Relaxed crystal structures

PdInSb (P42/mmc), relaxed in r2SCAN+rVV10:
{"group": "P4_2/mmc", "cell": {"a": 4.535, "c": 6.54}, "sites": [["Pd", "2c", 0, 0.5, 0], ["In", "2e", 0, 0, 0.25], ["Sb", "2f", 0.5, 0.5, 0.25]]}

BaInSb (Pnma), relaxed in r2SCAN+rVV10:
{"group": "Pnma", "cell": {"a": 8.325, "b": 5.221, "c": 9.977}, "sites": [["Ba", "4c", 0.1358, 0.25, 0.1675], ["In", "4c", 0.4923, 0.25, 0.9318], ["Sb", "4c", 0.1539, 0.25, 0.8255]]}

BaInSb (P3m1), relaxed in r2SCAN+rVV10:
{"group": "P3m1", "cell": {"a": 4.765, "c": 5.455}, "sites": [["Ba", "1a", 0, 0, 0], ["Sb", "1b", "1/3", "2/3", 0.3982], ["In", "1c", "2/3", "1/3", 0.614]]}

ZnIn2SnSb4 (I-42m), relaxed in r2SCAN+rVV10:
{"group": "I-42m", "cell": {"a": 6.397, "c": 12.844}, "sites": [["Zn", "2a", 0, 0, 0], ["In", "4d", 0, 0.5, 0.25], ["Sn", "2b", 0, 0, 0.5], ["Sb", "8i", 0.2374, 0.2374, 0.12]]}

InSb (F-43m), relaxed in r2SCAN+rVV10:
{"group": "F-43m", "cell": {"a": 6.52}, "sites": [["In", "4a", 0, 0, 0], ["Sb", "4c", 0.25, 0.25, 0.25]]}

Au4In3Sn2Sb (P3m1), relaxed in r2SCAN+rVV10:
{"group": "P3m1", "cell": {"a": 4.518, "c": 13.265}, "sites": [["Au", "1a", 0, 0, 0], ["Au", "1a", 0, 0, 0.2147], ["Au", "1b", "1/3", "2/3", 0.498], ["Au", "1b", "1/3", "2/3", 0.7147], ["In", "1a", 0, 0, 0.4294], ["In", "1a", 0, 0, 0.7867], ["In", "1b", "1/3", "2/3", 0.9271], ["Sn", "1b", "1/3", "2/3", 0.2857], ["Sn", "1c", "2/3", "1/3", 0.0995], ["Sb", "1c", "2/3", "1/3", 0.6086]]}

Au4In3Sn2Sb (P3m1), relaxed in PBEsol:
{"group": "P3m1", "cell": {"a": 4.511, "c": 13.262}, "sites": [["Au", "1a", 0, 0, 0], ["Au", "1a", 0, 0, 0.2133], ["Au", "1b", "1/3", "2/3", 0.4984], ["Au", "1b", "1/3", "2/3", 0.7129], ["In", "1a", 0, 0, 0.4285], ["In", "1a", 0, 0, 0.7864], ["In", "1b", "1/3", "2/3", 0.9256], ["Sn", "1b", "1/3", "2/3", 0.2857], ["Sn", "1c", "2/3", "1/3", 0.1003], ["Sb", "1c", "2/3", "1/3", 0.6085]]}

Rb3In2Sb3 (Cmcm), relaxed in r2SCAN+rVV10:
{"group": "Cmcm", "cell": {"a": 4.801, "b": 14.681, "c": 16.613}, "sites": [["Rb", "4c", 0, 0.1466, 0.25], ["Rb", "8f", 0, 0.4418, 0.1094], ["In", "8f", 0, 0.2572, 0.595], ["Sb", "4c", 0, 0.837, 0.25], ["Sb", "8f", 0, 0.1385, 0.0462]]}

PdInSb (F-43m), relaxed in r2SCAN+rVV10:
{"group": "F-43m", "cell": {"a": 6.443}, "sites": [["In", "4a", 0, 0, 0], ["Sb", "4b", 0.5, 0.5, 0.5], ["Pd", "4c", 0.25, 0.25, 0.25]]}

PtSn2 (Fm-3m), relaxed in r2SCAN+rVV10:
{"group": "Fm-3m", "cell": {"a": 6.452}, "sites": [["Pt", "4a", 0, 0, 0], ["Sn", "8c", 0.25, 0.25, 0.25]]}
